Relaxed structures from a DFT study of gaseous Si(SiH3); name: (silyl)silicon

They can include metastable forms and fragments. An ion may have rearranged or come apart. Learned potentials proposed many of the starting structures.

The neutral form of Si(SiH3) (3 H and 2 Si atoms, doublet), relaxed in ωB97X-D3(BJ):
5
pbc="F F F"
Si 0.728 -0.458 2.03
Si -0.009 0.066 -0.149
H -0.401 1.485 -0.362
H 0.922 -0.32 -1.243
H -1.239 -0.774 -0.276

The cation of Si(SiH3) (3 H and 2 Si atoms, charge +1, singlet), relaxed in ωB97X-D3(BJ):
5
pbc="F F F"
Si 0.785 -0.383 1.941
Si -0.096 0.048 -0.238
H -0.365 1.503 -0.24
H 0.986 -0.373 -1.156
H -1.311 -0.795 -0.306

The anion of Si(SiH3) (3 H and 2 Si atoms, charge -1, triplet), relaxed in ωB97X-D3(BJ):
5
pbc="F F F"
Si 1.351 1.578 -0.936
Si -0.037 -0.043 0.026
H 0.494 -1.459 0.049
H -0.414 0.163 1.476
H -1.393 -0.239 -0.615
